Relaxed structures from a DFT study of the recoil ejection of F from the surface of Si0.5Ge0.5(100)-(2×1), with one H on each dimer atom, then modified (H replaced by F: 0.8 per nm²)

They can include metastable forms, forms that only their symmetry keeps from distorting, and reference structures, such as a clean host or a free molecule. Many lattices were held, and may come from another functional. Learned potentials proposed many of the starting structures, and made any amorphous part.

A slab (1 F, 28 Ge, 23 H and 28 Si atoms), relaxed in r2SCAN with the first 32 atoms held:
80
Lattice="11.0667 0 0 0 11.0667 0 0 0 24.6" pbc="T T F"
H 3.598 0.842 2.015
H 9.121 0.841 2.006
H 4.704 1.916 2.021
H 10.257 1.954 2.036
H 0.807 3.582 2.037
H 6.372 3.599 2.017
H 1.93 4.685 2.029
H 7.483 4.721 2.046
H 9.133 6.326 2.044
H 3.584 6.371 2
H 4.724 7.489 2.036
H 10.237 7.505 2.044
H 0.831 9.102 2.049
H 6.342 9.119 2.042
H 1.928 10.234 2.017
H 7.467 10.225 2.018
Ge 2.767 0 2.959
Ge 8.3 0 2.959
Si 0 2.767 2.959
Ge 5.533 2.767 2.959
Ge 2.767 5.533 2.959
Si 8.3 5.533 2.959
Si 0 8.3 2.959
Si 5.533 8.3 2.959
Si 1.383 1.383 4.343
Ge 6.917 1.383 4.343
Si 4.15 4.15 4.343
Ge 9.683 4.15 4.343
Si 1.383 6.917 4.343
Si 6.917 6.917 4.343
Ge 4.15 9.683 4.343
Ge 9.683 9.683 4.343
Si 2.719 2.81 5.667
Si 0.056 5.514 5.701
Ge 5.534 5.534 5.722
Ge 2.755 8.278 5.744
Si 8.258 8.298 5.682
Si 5.547 11.046 5.717
Ge 11.066 0.047 5.764
Ge 8.335 2.74 5.788
Ge 4.109 1.385 6.986
Ge 9.666 6.901 6.989
Si 1.365 4.124 7.128
Si 6.937 4.165 7.062
Si 1.403 9.707 7.062
Si 9.718 1.401 7.234
Ge 4.162 6.918 7.227
Ge 6.907 9.66 7.169
Ge 5.537 2.774 8.367
Si 8.278 5.544 8.364
Ge 11.062 8.328 8.373
Si 2.771 11.052 8.37
Si 0.039 2.767 8.577
Ge 2.728 5.482 8.615
Si 5.542 8.302 8.648
Ge 8.338 11.059 8.637
Si 1.458 1.296 9.82
Si 4.092 9.768 9.844
Ge 6.826 1.434 9.943
Ge 9.634 4.236 9.859
Si 6.989 6.836 9.851
Ge 1.292 6.976 9.937
Si 9.771 9.61 9.924
Ge 4.228 4.074 9.955
Si 4.994 0.447 11.119
Si 6.069 5.078 11.119
Si 10.53 6.045 11.149
Ge 8.799 7.776 11.136
Ge 2.279 8.866 11.131
Si 0.52 10.588 11.05
Ge 3.259 2.173 11.159
Ge 7.779 3.32 11.174
H 5.347 0.036 12.507
H 5.723 5.49 12.509
H 10.87 5.648 12.545
F 0.161 -0.001 12.557
H 2.828 2.523 12.598
H 8.191 2.976 12.622
H 8.369 8.154 12.568
H 2.663 8.54 12.59
